Relaxed crystal structures

MgPdCu (I4/mmm), relaxed in r2SCAN:
{"group": "I4/mmm", "cell": {"a": 3.738, "c": 13.19}, "sites": [["Mg", "4e", 0, 0, 0.1622], ["Pd", "4e", 0, 0, 0.3633], ["Cu", "4c", 0, 0.5, 0]]}

MgPdCu (Imma), relaxed in r2SCAN:
{"group": "Imma", "cell": {"a": 4.814, "b": 5.479, "c": 6.994}, "sites": [["Mg", "4e", 0, 0.25, 0.6231], ["Pd", "4a", 0, 0, 0], ["Cu", "4c", 0.25, 0.25, 0.25]]}

MgPdCu (Pnma), relaxed in r2SCAN:
{"group": "Pnma", "cell": {"a": 5.62, "b": 3.787, "c": 8.191}, "sites": [["Mg", "4c", 0.1206, 0.25, 0.7403], ["Cu", "4c", 0.1209, 0.25, 0.0712], ["Pd", "4c", 0.6386, 0.25, 0.093]]}

MgPdCu (P4mm), relaxed in r2SCAN:
{"group": "P4mm", "cell": {"a": 3.063, "c": 9.226}, "sites": [["Mg", "1a", 0, 0, 0], ["Pd", "1b", 0.5, 0.5, 0.1772], ["Mg", "1a", 0, 0, 0.3581], ["Pd", "1b", 0.5, 0.5, 0.5326], ["Cu", "1a", 0, 0, 0.6943], ["Cu", "1b", 0.5, 0.5, 0.8237]]}

MgPdCu (Ama2), relaxed in r2SCAN:
{"group": "Ama2", "cell": {"a": 4.241, "b": 4.328, "c": 121.536}, "sites": [["Mg", "4b", 0.25, 0.263, 0], ["Pd", "4b", 0.25, 0.7533, 0.0138], ["Mg", "4b", 0.25, 0.252, 0.0278], ["Pd", "4b", 0.25, 0.751, 0.0418], ["Mg", "4b", 0.25, 0.2506, 0.0558], ["Pd", "4b", 0.25, 0.7504, 0.0698], ["Mg", "4b", 0.25, 0.2502, 0.0838], ["Pd", "4b", 0.25, 0.7501, 0.0978], ["Mg", "4b", 0.25, 0.2499, 0.1118], ["Pd", "4b", 0.25, 0.7499, 0.1259], ["Mg", "4b", 0.25, 0.2499, 0.1399], ["Pd", "4b", 0.25, 0.7499, 0.1539], ["Mg", "4b", 0.25, 0.2499, 0.1679], ["Pd", "4b", 0.25, 0.7499, 0.1819], ["Mg", "4b", 0.25, 0.25, 0.1959], ["Pd", "4b", 0.25, 0.75, 0.2099], ["Mg", "4b", 0.25, 0.2501, 0.2239], ["Pd", "4b", 0.25, 0.7502, 0.2379], ["Mg", "4b", 0.25, 0.2503, 0.2519], ["Pd", "4b", 0.25, 0.7504, 0.2659], ["Mg", "4b", 0.25, 0.2505, 0.2799], ["Pd", "4b", 0.25, 0.7507, 0.294], ["Mg", "4b", 0.25, 0.2513, 0.308], ["Pd", "4b", 0.25, 0.7521, 0.322], ["Mg", "4b", 0.25, 0.258, 0.336], ["Pd", "4b", 0.25, 0.7746, 0.3495], ["Cu", "4b", 0.25, 0.3017, 0.3619], ["Cu", "4b", 0.25, 0.8159, 0.3721], ["Cu", "4b", 0.25, 0.3236, 0.3826], ["Cu", "4b", 0.25, 0.8276, 0.3929], ["Cu", "4b", 0.25, 0.3298, 0.4033], ["Cu", "4b", 0.25, 0.8309, 0.4137], ["Cu", "4b", 0.25, 0.3313, 0.4241], ["Cu", "4b", 0.25, 0.8314, 0.4344], ["Cu", "4b", 0.25, 0.3306, 0.4448], ["Cu", "4b", 0.25, 0.8289, 0.4552], ["Cu", "4b", 0.25, 0.3259, 0.4655], ["Cu", "4b", 0.25, 0.8223, 0.4761], ["Cu", "4b", 0.25, 0.3132, 0.4861]]}

MgPdCu (P3), relaxed in r2SCAN:
{"group": "P3", "cell": {"a": 4.431, "c": 65.8}, "sites": [["Cu", "1a", 0, 0, 0.0038], ["Mg", "1b", "1/3", "2/3", 0.0114], ["Pd", "1c", "2/3", "1/3", 0.0247], ["Mg", "1a", 0, 0, 0.0418], ["Pd", "1b", "1/3", "2/3", 0.0538], ["Mg", "1c", "2/3", "1/3", 0.0676], ["Pd", "1a", 0, 0, 0.0823], ["Mg", "1b", "1/3", "2/3", 0.0957], ["Pd", "1c", "2/3", "1/3", 0.1097], ["Mg", "1a", 0, 0, 0.1238], ["Pd", "1b", "1/3", "2/3", 0.1375], ["Mg", "1c", "2/3", "1/3", 0.1515], ["Pd", "1a", 0, 0, 0.1654], ["Mg", "1b", "1/3", "2/3", 0.1792], ["Pd", "1c", "2/3", "1/3", 0.1932], ["Mg", "1a", 0, 0, 0.2071], ["Pd", "1b", "1/3", "2/3", 0.2209], ["Mg", "1c", "2/3", "1/3", 0.2349], ["Pd", "1a", 0, 0, 0.2488], ["Mg", "1b", "1/3", "2/3", 0.2627], ["Pd", "1c", "2/3", "1/3", 0.2766], ["Mg", "1a", 0, 0, 0.2905], ["Pd", "1b", "1/3", "2/3", 0.3044], ["Mg", "1c", "2/3", "1/3", 0.3183], ["Pd", "1a", 0, 0, 0.3322], ["Mg", "1b", "1/3", "2/3", 0.3461], ["Pd", "1c", "2/3", "1/3", 0.36], ["Mg", "1a", 0, 0, 0.3739], ["Pd", "1b", "1/3", "2/3", 0.3878], ["Mg", "1c", "2/3", "1/3", 0.4017], ["Pd", "1a", 0, 0, 0.4156], ["Mg", "1b", "1/3", "2/3", 0.4295], ["Pd", "1c", "2/3", "1/3", 0.4434], ["Mg", "1a", 0, 0, 0.4573], ["Pd", "1b", "1/3", "2/3", 0.4712], ["Mg", "1c", "2/3", "1/3", 0.4852], ["Pd", "1a", 0, 0, 0.499], ["Mg", "1b", "1/3", "2/3", 0.513], ["Pd", "1c", "2/3", "1/3", 0.5269], ["Mg", "1a", 0, 0, 0.5407], ["Pd", "1b", "1/3", "2/3", 0.5547], ["Mg", "1c", "2/3", "1/3", 0.5685], ["Pd", "1a", 0, 0, 0.5825], ["Mg", "1b", "1/3", "2/3", 0.5965], ["Pd", "1c", "2/3", "1/3", 0.6102], ["Mg", "1a", 0, 0, 0.6242], ["Pd", "1b", "1/3", "2/3", 0.6382], ["Mg", "1c", "2/3", "1/3", 0.6514], ["Pd", "1a", 0, 0, 0.6661], ["Mg", "1b", "1/3", "2/3", 0.6804], ["Pd", "1c", "2/3", "1/3", 0.6916], ["Mg", "1a", 0, 0, 0.7104], ["Pd", "1b", "1/3", "2/3", 0.7227], ["Cu", "1c", "2/3", "1/3", 0.729], ["Cu", "3d", 0.3246, -0.0081, 0.7572], ["Cu", "3d", 0.6681, 0.002, 0.7883], ["Cu", "1a", 0, 0, 0.8195], ["Cu", "1b", "1/3", "2/3", 0.8193], ["Cu", "1c", "2/3", "1/3", 0.8195], ["Cu", "3d", 0.3332, -0.0004, 0.8506], ["Cu", "3d", 0.6668, 0.0008, 0.8818], ["Cu", "1a", 0, 0, 0.9129], ["Cu", "1b", "1/3", "2/3", 0.9129], ["Cu", "1c", "2/3", "1/3", 0.913], ["Cu", "3d", 0.3332, -0.0004, 0.9441], ["Cu", "3d", 0.6616, 0.003, 0.9752]]}

MgPdCu (P3m1), relaxed in r2SCAN:
{"group": "P3m1", "cell": {"a": 4.312, "c": 5.354}, "sites": [["Mg", "1a", 0, 0, 0], ["Pd", "1b", "1/3", "2/3", 0.1763], ["Mg", "1c", "2/3", "1/3", 0.3517], ["Pd", "1a", 0, 0, 0.5154], ["Cu", "1b", "1/3", "2/3", 0.6863], ["Cu", "1c", "2/3", "1/3", 0.8323]]}

MgPdCu (Amm2), relaxed in r2SCAN:
{"group": "Amm2", "cell": {"a": 4.236, "b": 121.66, "c": 4.32}, "sites": [["Pd", "2a", 0, 0, 0], ["Pd", "2b", 0.5, 0, 0.5002], ["Mg", "4d", 0, 0.014, 0.5], ["Mg", "4e", 0.5, 0.014, 0.0001], ["Pd", "4d", 0, 0.0281, -0.0001], ["Pd", "4e", 0.5, 0.0281, 0.5], ["Mg", "4d", 0, 0.0421, 0.4998], ["Mg", "4e", 0.5, 0.0421, -0.0002], ["Pd", "4d", 0, 0.0561, -0.0002], ["Pd", "4e", 0.5, 0.0561, 0.4995], ["Mg", "4d", 0, 0.0701, 0.4996], ["Mg", "4e", 0.5, 0.0701, -0.0007], ["Pd", "4d", 0, 0.0842, -0.0004], ["Pd", "4e", 0.5, 0.0841, 0.4989], ["Mg", "4d", 0, 0.0982, 0.4995], ["Mg", "4e", 0.5, 0.0982, -0.0014], ["Pd", "4d", 0, 0.1122, -0.0005], ["Pd", "4e", 0.5, 0.1122, 0.4981], ["Mg", "4d", 0, 0.1263, 0.4997], ["Mg", "4e", 0.5, 0.1263, -0.0025], ["Pd", "4d", 0, 0.1403, 0.0002], ["Pd", "4e", 0.5, 0.1403, 0.4966], ["Mg", "4d", 0, 0.1541, 0.5027], ["Mg", "4e", 0.5, 0.1544, 0.9933], ["Pd", "4d", 0, 0.1682, 0.0119], ["Pd", "4e", 0.5, 0.1681, 0.4866], ["Mg", "4d", 0, 0.1808, 0.5308], ["Cu", "4e", 0.5, 0.1815, 0.9678], ["Cu", "4d", 0, 0.193, 0.0505], ["Cu", "4e", 0.5, 0.193, 0.4249], ["Cu", "4d", 0, 0.2034, 0.559], ["Cu", "4e", 0.5, 0.203, 0.915], ["Cu", "4d", 0, 0.2137, 0.0622], ["Cu", "4e", 0.5, 0.2137, 0.4101], ["Cu", "4d", 0, 0.2241, 0.5646], ["Cu", "4e", 0.5, 0.224, 0.9069], ["Cu", "4d", 0, 0.2344, 0.0656], ["Cu", "4e", 0.5, 0.2344, 0.405], ["Cu", "4d", 0, 0.2448, 0.5661], ["Cu", "4e", 0.5, 0.2448, 0.9044]]}

MgPdCu (P4mm), relaxed in r2SCAN:
{"group": "P4mm", "cell": {"a": 3.004, "c": 123.505}, "sites": [["Mg", "1a", 0, 0, 0], ["Pd", "1b", 0.5, 0.5, 0.0138], ["Mg", "1a", 0, 0, 0.0277], ["Pd", "1b", 0.5, 0.5, 0.0416], ["Mg", "1a", 0, 0, 0.0556], ["Pd", "1b", 0.5, 0.5, 0.0696], ["Mg", "1a", 0, 0, 0.0835], ["Pd", "1b", 0.5, 0.5, 0.0975], ["Mg", "1a", 0, 0, 0.1115], ["Pd", "1b", 0.5, 0.5, 0.1255], ["Mg", "1a", 0, 0, 0.1394], ["Pd", "1b", 0.5, 0.5, 0.1534], ["Mg", "1a", 0, 0, 0.1674], ["Pd", "1b", 0.5, 0.5, 0.1814], ["Mg", "1a", 0, 0, 0.1953], ["Pd", "1b", 0.5, 0.5, 0.2093], ["Mg", "1a", 0, 0, 0.2233], ["Pd", "1b", 0.5, 0.5, 0.2373], ["Mg", "1a", 0, 0, 0.2512], ["Pd", "1b", 0.5, 0.5, 0.2652], ["Mg", "1a", 0, 0, 0.2792], ["Pd", "1b", 0.5, 0.5, 0.2932], ["Mg", "1a", 0, 0, 0.3071], ["Pd", "1b", 0.5, 0.5, 0.3211], ["Mg", "1a", 0, 0, 0.3351], ["Pd", "1b", 0.5, 0.5, 0.3491], ["Mg", "1a", 0, 0, 0.363], ["Pd", "1b", 0.5, 0.5, 0.377], ["Mg", "1a", 0, 0, 0.391], ["Pd", "1b", 0.5, 0.5, 0.405], ["Mg", "1a", 0, 0, 0.4189], ["Pd", "1b", 0.5, 0.5, 0.4329], ["Mg", "1a", 0, 0, 0.4469], ["Pd", "1b", 0.5, 0.5, 0.4609], ["Mg", "1a", 0, 0, 0.4748], ["Pd", "1b", 0.5, 0.5, 0.4888], ["Mg", "1a", 0, 0, 0.5028], ["Pd", "1b", 0.5, 0.5, 0.5168], ["Mg", "1a", 0, 0, 0.5307], ["Pd", "1b", 0.5, 0.5, 0.5447], ["Mg", "1a", 0, 0, 0.5587], ["Pd", "1b", 0.5, 0.5, 0.5727], ["Mg", "1a", 0, 0, 0.5867], ["Pd", "1b", 0.5, 0.5, 0.6006], ["Mg", "1a", 0, 0, 0.6146], ["Pd", "1b", 0.5, 0.5, 0.6285], ["Mg", "1a", 0, 0, 0.6425], ["Pd", "1b", 0.5, 0.5, 0.6565], ["Mg", "1a", 0, 0, 0.6705], ["Pd", "1b", 0.5, 0.5, 0.6844], ["Mg", "1a", 0, 0, 0.6984], ["Pd", "1b", 0.5, 0.5, 0.7119], ["Cu", "1a", 0, 0, 0.7242], ["Cu", "1b", 0.5, 0.5, 0.7345], ["Cu", "1a", 0, 0, 0.745], ["Cu", "1b", 0.5, 0.5, 0.7555], ["Cu", "1a", 0, 0, 0.766], ["Cu", "1b", 0.5, 0.5, 0.7765], ["Cu", "1a", 0, 0, 0.7871], ["Cu", "1b", 0.5, 0.5, 0.7975], ["Cu", "1a", 0, 0, 0.8081], ["Cu", "1b", 0.5, 0.5, 0.8186], ["Cu", "1a", 0, 0, 0.8291], ["Cu", "1b", 0.5, 0.5, 0.8395], ["Cu", "1a", 0, 0, 0.8501], ["Cu", "1b", 0.5, 0.5, 0.8606], ["Cu", "1a", 0, 0, 0.8711], ["Cu", "1b", 0.5, 0.5, 0.8816], ["Cu", "1a", 0, 0, 0.8921], ["Cu", "1b", 0.5, 0.5, 0.9026], ["Cu", "1a", 0, 0, 0.9131], ["Cu", "1b", 0.5, 0.5, 0.9236], ["Cu", "1a", 0, 0, 0.9341], ["Cu", "1b", 0.5, 0.5, 0.9446], ["Cu", "1a", 0, 0, 0.9551], ["Cu", "1b", 0.5, 0.5, 0.9656], ["Cu", "1a", 0, 0, 0.9762], ["Cu", "1b", 0.5, 0.5, 0.9864]]}

MgPdCu (P21/m), relaxed in r2SCAN:
{"group": "P2_1/m", "cell": {"a": 4.332, "b": 4.245, "c": 37.302, "beta": 90.17}, "sites": [["Mg", "2e", 0.2073, 0.25, 0.1405], ["Mg", "2e", 0.2381, 0.25, 0.2272], ["Mg", "2e", 0.2439, 0.25, 0.3178], ["Mg", "2e", 0.247, 0.25, 0.4089], ["Mg", "2e", 0.2496, 0.25, 0.5], ["Mg", "2e", 0.2524, 0.25, 0.7738], ["Mg", "2e", 0.252, 0.25, 0.5912], ["Mg", "2e", 0.2539, 0.25, 0.6823], ["Pd", "2e", 0.7272, 0.25, 0.1815], ["Pd", "2e", 0.742, 0.25, 0.2721], ["Pd", "2e", 0.7469, 0.25, 0.8181], ["Pd", "2e", 0.7455, 0.25, 0.3633], ["Pd", "2e", 0.7484, 0.25, 0.4544], ["Pd", "2e", 0.7509, 0.25, 0.5456], ["Pd", "2e", 0.753, 0.25, 0.6367], ["Pd", "2e", 0.7545, 0.25, 0.7279], ["Cu", "2e", 0.1739, 0.25, 0.9996], ["Cu", "2e", 0.1783, 0.25, 0.0671], ["Cu", "2e", 0.1785, 0.25, 0.9315], ["Cu", "2e", 0.2297, 0.25, 0.8617], ["Cu", "2e", 0.6753, 0.25, 0.0336], ["Cu", "2e", 0.6751, 0.25, 0.9663], ["Cu", "2e", 0.6871, 0.25, 0.101], ["Cu", "2e", 0.6874, 0.25, 0.8992]]}
